Relaxed structures: Fm-3m LiF(100) on P-3m1 La2O2S(01-11)

8 cells of LiF(100) on 2 of La2O2S(01-11), with [001] along [2-1-10]; the film is strained by +1.9% and −2.1% in the plane and +0.4% along its normal. The learned potential PET-MAD placed the film on the substrate, for up to three pairs of terminations. DFT then relaxed up to 6 Å on each side of the interface, with the rest of the substrate held and the rest of the film rigid, and the same atoms of each slab alone.

The interface (72 F, 24 La, 72 Li, 24 O and 12 S atoms), relaxed in r2SCAN+rVV10:
204
Lattice="4.0424 0 0 0 15.5305 0 0 0 50.4" pbc="T T F"
O 4.039 3.503 7.551
O 2.018 11.268 7.551
S 4.04 0.064 8.135
La 2.016 2.421 8.085
S 2.019 7.83 8.135
La 4.037 10.186 8.085
La 4.04 5.593 8.501
La 2.019 13.358 8.501
O 2.02 4.558 9.252
O 4.042 12.323 9.252
O 2.019 1.907 10.423
O 4.041 9.672 10.423
La 4.04 0.809 11.154
La 2.018 8.575 11.154
S 4.04 6.313 11.362
S 2.019 14.078 11.362
La 2.02 4.046 11.551
La 4.041 11.811 11.551
O 0 2.962 12.261
O 2.021 10.727 12.261
O 0 0.321 13.542
O 2.021 8.086 13.542
La 0 6.994 14.298
La 2.021 14.759 14.298
S 2.021 4.735 14.464
S 0 12.5 14.464
La 0 2.476 14.631
La 2.021 10.241 14.631
O 2.021 1.384 15.386
O 0 9.149 15.386
O 0 6.508 16.667
O 2.021 14.273 16.667
La 2.021 5.415 17.423
La 0 13.181 17.423
S 0 3.157 17.589
S 2.021 10.922 17.589
La 2.021 0.898 17.756
La 0 8.663 17.756
O 2.021 7.571 18.511
O 0 15.336 18.511
O 2.021 4.942 19.772
O 4.041 12.715 19.792
La 4.042 3.854 20.498
La 2.019 11.617 20.527
S 2.02 1.585 20.7
S 4.041 9.368 20.709
La 2.02 7.105 20.886
La 4.04 14.859 20.906
O 4.042 6.019 21.598
O 2.02 13.766 21.655
O 0.001 3.314 22.798
O 2.017 11.095 22.855
La 2.021 2.311 23.559
La 4.037 10.051 23.621
S 4.04 0.067 23.925
La 4.042 5.507 23.931
S 2.019 7.837 23.891
La 2.016 13.235 23.99
O 2.022 4.449 24.429
O 4.037 12.184 24.539
F 4.023 9.956 26.498
Li 4.028 12.068 26.502
Li 4.023 0.345 26.615
F 4.023 6.075 26.634
F 2.004 12.061 26.722
F 4.018 2.309 26.84
Li 4.02 8.046 26.846
F 1.999 0.383 26.904
Li 1.999 6.103 26.853
Li 2.003 9.978 26.863
F 4.019 13.972 26.937
F 1.999 8.051 27.01
Li 1.993 2.296 27.09
F 1.997 4.195 27.135
Li 4.007 4.167 27.068
Li 2.006 14.019 27.107
F 2 10.065 28.819
Li 2 11.985 28.828
Li 1.997 0.347 28.92
F 4.019 0.347 28.948
F 1.998 6.169 28.945
Li 1.999 8.099 28.887
F 4.02 8.11 28.876
Li 4.02 10.064 28.892
F 4.021 11.959 28.856
F 1.999 13.921 28.942
Li 4.02 13.929 28.882
Li 4.017 2.243 28.956
F 1.997 2.269 28.983
Li 1.996 4.234 28.996
F 4.018 4.233 28.98
Li 4.02 6.173 28.971
F 1.998 0.333 30.935
Li 4.018 0.327 30.918
Li 1.996 2.27 30.946
F 4.018 2.285 30.942
F 1.997 4.234 30.949
Li 4.018 4.22 30.947
Li 1.998 6.18 30.933
F 4.019 6.185 30.931
F 1.998 8.128 30.904
Li 4.019 8.122 30.913
F 4.019 10.049 30.892
Li 1.998 10.063 30.909
F 1.998 11.976 30.897
Li 4.019 11.995 30.889
Li 1.997 13.923 30.919
F 4.019 13.916 30.914
Li 1.997 0.346 32.917
F 4.018 0.346 32.917
F 1.997 2.288 32.917
Li 4.018 2.288 32.917
Li 1.997 4.229 32.917
F 4.018 4.229 32.917
F 1.997 6.17 32.917
Li 4.018 6.17 32.917
Li 1.997 8.111 32.917
F 4.018 8.111 32.917
F 1.997 10.053 32.917
Li 4.018 10.053 32.917
Li 1.997 11.994 32.917
F 4.018 11.994 32.917
F 1.997 13.935 32.917
Li 4.018 13.935 32.917
F 1.997 0.346 34.907
Li 4.018 0.346 34.907
Li 1.997 2.288 34.907
F 4.018 2.288 34.907
F 1.997 4.229 34.907
Li 4.018 4.229 34.907
Li 1.997 6.17 34.907
F 4.018 6.17 34.907
F 1.997 8.111 34.907
Li 4.018 8.111 34.907
Li 1.997 10.053 34.907
F 4.018 10.053 34.907
F 1.997 11.994 34.907
Li 4.018 11.994 34.907
Li 1.997 13.935 34.907
F 4.018 13.935 34.907
Li 1.997 0.346 36.897
F 4.018 0.346 36.897
F 1.997 2.288 36.897
Li 4.018 2.288 36.897
Li 1.997 4.229 36.897
F 4.018 4.229 36.897
F 1.997 6.17 36.897
Li 4.018 6.17 36.897
Li 1.997 8.111 36.897
F 4.018 8.111 36.897
F 1.997 10.053 36.897
Li 4.018 10.053 36.897
Li 1.997 11.994 36.897
F 4.018 11.994 36.897
F 1.997 13.935 36.897
Li 4.018 13.935 36.897
F 1.997 0.346 38.887
Li 4.018 0.346 38.887
Li 1.997 2.288 38.887
F 4.018 2.288 38.887
F 1.997 4.229 38.887
Li 4.018 4.229 38.887
Li 1.997 6.17 38.887
F 4.018 6.17 38.887
F 1.997 8.111 38.887
Li 4.018 8.111 38.887
Li 1.997 10.053 38.887
F 4.018 10.053 38.887
F 1.997 11.994 38.887
Li 4.018 11.994 38.887
Li 1.997 13.935 38.887
F 4.018 13.935 38.887
Li 2.004 0.346 40.89
F 4.019 0.346 40.88
F 1.998 2.288 40.88
Li 4.026 2.288 40.89
Li 2.004 4.229 40.89
F 4.019 4.229 40.88
F 1.998 6.17 40.88
Li 4.026 6.17 40.89
Li 2.004 8.112 40.89
F 4.019 8.111 40.88
F 1.998 10.053 40.88
Li 4.026 10.053 40.89
Li 2.004 11.994 40.89
F 4.019 11.994 40.88
F 1.998 13.935 40.88
Li 4.026 13.935 40.89
Li 4.022 0.344 42.828
Li 2.001 2.286 42.828
Li 4.022 4.227 42.828
Li 2.001 6.168 42.828
Li 4.022 8.11 42.828
Li 2.001 10.051 42.828
Li 4.022 11.992 42.828
Li 2.001 13.934 42.828
F 1.999 0.347 42.91
F 4.021 2.288 42.91
F 1.999 4.23 42.91
F 4.021 6.171 42.91
F 1.999 8.112 42.91
F 4.021 10.054 42.91
F 1.999 11.995 42.91
F 4.021 13.936 42.91

The strained slab of Fm-3m LiF(100) alone (72 F and 72 Li atoms), relaxed in r2SCAN+rVV10:
144
Lattice="4.0424 0 0 0 15.5305 0 0 0 30.24" pbc="T T F"
F 1.996 0.364 7.132
F 4.017 2.306 7.131
F 1.996 4.247 7.132
F 4.017 6.188 7.133
F 1.996 8.13 7.134
F 4.017 10.071 7.132
F 1.996 12.012 7.132
F 4.017 13.954 7.132
Li 4.019 0.364 7.192
Li 1.997 2.305 7.191
Li 4.017 4.246 7.191
Li 1.997 6.187 7.193
Li 4.018 8.128 7.193
Li 1.997 10.07 7.192
Li 4.018 12.011 7.191
Li 1.998 13.953 7.191
Li 1.995 0.364 9.135
F 4.017 0.365 9.147
F 1.996 2.306 9.147
Li 4.017 2.306 9.137
Li 1.995 4.247 9.133
F 4.017 4.247 9.147
F 1.996 6.188 9.148
Li 4.017 6.188 9.139
Li 1.996 8.13 9.134
F 4.017 8.13 9.148
F 1.996 10.071 9.148
Li 4.017 10.07 9.137
Li 1.995 12.012 9.135
F 4.017 12.012 9.147
F 1.996 13.954 9.147
Li 4.017 13.953 9.133
F 1.995 0.365 11.138
Li 4.016 0.364 11.139
Li 1.995 2.306 11.139
F 4.016 2.306 11.138
F 1.995 4.247 11.139
Li 4.016 4.247 11.139
Li 1.995 6.188 11.139
F 4.016 6.189 11.138
F 1.995 8.13 11.139
Li 4.016 8.13 11.139
Li 1.994 10.071 11.139
F 4.017 10.071 11.138
F 1.995 12.013 11.139
Li 4.015 12.013 11.139
Li 1.995 13.953 11.138
F 4.016 13.954 11.138
Li 1.994 0.365 13.132
F 4.016 0.365 13.132
F 1.994 2.307 13.132
Li 4.016 2.307 13.132
Li 1.994 4.248 13.132
F 4.016 4.248 13.132
F 1.994 6.189 13.132
Li 4.016 6.189 13.132
Li 1.994 8.131 13.132
F 4.016 8.131 13.132
F 1.994 10.072 13.132
Li 4.016 10.072 13.132
Li 1.994 12.013 13.132
F 4.016 12.013 13.132
F 1.994 13.955 13.132
Li 4.016 13.955 13.132
F 1.994 0.365 15.122
Li 4.016 0.365 15.122
Li 1.994 2.307 15.122
F 4.016 2.307 15.122
F 1.994 4.248 15.122
Li 4.016 4.248 15.122
Li 1.994 6.189 15.122
F 4.016 6.189 15.122
F 1.994 8.131 15.122
Li 4.016 8.131 15.122
Li 1.994 10.072 15.122
F 4.016 10.072 15.122
F 1.994 12.013 15.122
Li 4.016 12.013 15.122
Li 1.994 13.955 15.122
F 4.016 13.955 15.122
Li 1.994 0.365 17.112
F 4.016 0.365 17.112
F 1.994 2.307 17.112
Li 4.016 2.307 17.112
Li 1.994 4.248 17.112
F 4.016 4.248 17.112
F 1.994 6.189 17.112
Li 4.016 6.189 17.112
Li 1.994 8.131 17.112
F 4.016 8.131 17.112
F 1.994 10.072 17.112
Li 4.016 10.072 17.112
Li 1.994 12.013 17.112
F 4.016 12.013 17.112
F 1.994 13.955 17.112
Li 4.016 13.955 17.112
F 1.994 0.365 19.102
Li 4.016 0.365 19.102
Li 1.994 2.307 19.102
F 4.016 2.307 19.102
F 1.994 4.248 19.102
Li 4.016 4.248 19.102
Li 1.994 6.189 19.102
F 4.016 6.189 19.102
F 1.994 8.131 19.102
Li 4.016 8.131 19.102
Li 1.994 10.072 19.102
F 4.016 10.072 19.102
F 1.994 12.013 19.102
Li 4.016 12.013 19.102
Li 1.994 13.955 19.102
F 4.016 13.955 19.102
Li 2.002 0.365 21.105
F 4.016 0.365 21.095
F 1.995 2.307 21.095
Li 4.023 2.307 21.105
Li 2.002 4.248 21.105
F 4.016 4.248 21.095
F 1.995 6.189 21.095
Li 4.023 6.189 21.105
Li 2.002 8.131 21.105
F 4.016 8.131 21.095
F 1.995 10.072 21.095
Li 4.023 10.072 21.105
Li 2.002 12.013 21.105
F 4.016 12.013 21.095
F 1.995 13.955 21.095
Li 4.023 13.955 21.105
Li 4.019 0.363 23.043
Li 1.998 2.305 23.043
Li 4.019 4.246 23.043
Li 1.998 6.187 23.043
Li 4.019 8.129 23.043
Li 1.998 10.07 23.043
Li 4.019 12.011 23.043
Li 1.998 13.953 23.043
F 1.997 0.366 23.125
F 4.018 2.307 23.125
F 1.997 4.249 23.125
F 4.018 6.19 23.125
F 1.997 8.131 23.125
F 4.018 10.073 23.125
F 1.997 12.014 23.125
F 4.018 13.955 23.125
